Relaxed surfaces of NiPd2 (Immm)

Miller indices refer to the conventional cell with roughly a = 2.7 Å, b = 8.1 Å, c = 3.8 Å. A slab's termination, or an adsorbate's site, needn't be the most stable one. Unless it was free, the lattice is the bulk crystal's, which may come from another functional.

A (101) slab (5 Ni and 10 Pd atoms, net moment 8.2 μB), relaxed in r2SCAN:
15
Lattice="4.5385 0 0 -2.2693 4.1471 0 0 0 23.0009" pbc="T T F"
Pd 2.288 1.329 7.132
Pd 0.019 2.818 7.132
Ni 4.514 0 7.22
Ni 2.897 0 9.284
Pd 0.64 1.337 9.341
Pd 2.909 2.81 9.341
Ni 1.259 0 11.5
Pd 3.528 1.315 11.5
Pd 1.259 2.832 11.5
Ni 4.159 0 13.717
Pd 1.878 1.337 13.66
Pd -0.391 2.81 13.66
Ni 2.542 0 15.781
Pd 0.23 1.329 15.869
Pd 2.499 2.818 15.869
